Relaxed structures from a DFT study of gaseous Pt(PF3)3; name: tris(trifluorophosphine)platinum

They can include metastable forms and fragments. An ion may have rearranged or come apart. Learned potentials proposed many of the starting structures.

The neutral form of Pt(PF3)3 (9 F, 3 P and 1 Pt atoms, singlet), relaxed in ωB97X-D3(BJ):
13
pbc="F F F"
Pt -0.006 0.003 -0.002
F -1.243 2.137 -2.212
P -0.656 0.704 -2
F -1.773 -0.078 -2.76
F 0.431 0.74 -3.118
F -0.31 -2.788 1.68
P 0.275 -2.162 0.375
F -0.264 -3.243 -0.618
F 1.744 -2.675 0.485
F -0.594 2.695 1.784
P 0.347 1.458 1.631
F 1.723 2.192 1.625
F 0.328 1.016 3.13

The cation of Pt(PF3)3 (9 F, 3 P and 1 Pt atoms, charge +1, doublet), relaxed in ωB97X-D3(BJ):
13
pbc="F F F"
Pt -0.09 -0.397 -0.449
F -0.575 2.564 -1.72
P -0.665 1.076 -2.096
F -2.102 0.974 -2.616
F 0.167 1.031 -3.381
F -0.592 -2.613 1.86
P 0.375 -2.306 0.711
F 0.406 -3.637 -0.049
F 1.735 -2.314 1.422
F -0.88 2.064 1.473
P 0.256 1.067 1.204
F 1.463 1.998 1.032
F 0.502 0.491 2.609

The anion of Pt(PF3)3 (9 F, 3 P and 1 Pt atoms, charge -1, doublet), relaxed in ωB97X-D3(BJ):
13
pbc="F F F"
Pt 0.031 -0.003 -0.009
F -1.208 2.136 -2.176
P -0.603 0.682 -1.964
F -1.727 -0.082 -2.791
F 0.402 0.777 -3.199
F 0.14 -2.729 1.827
P 0.319 -2.116 0.372
F -0.542 -3.224 -0.378
F 1.712 -2.845 0.099
F -0.48 2.824 1.589
P 0.29 1.434 1.592
F 1.709 2.079 1.934
F -0.043 1.067 3.103
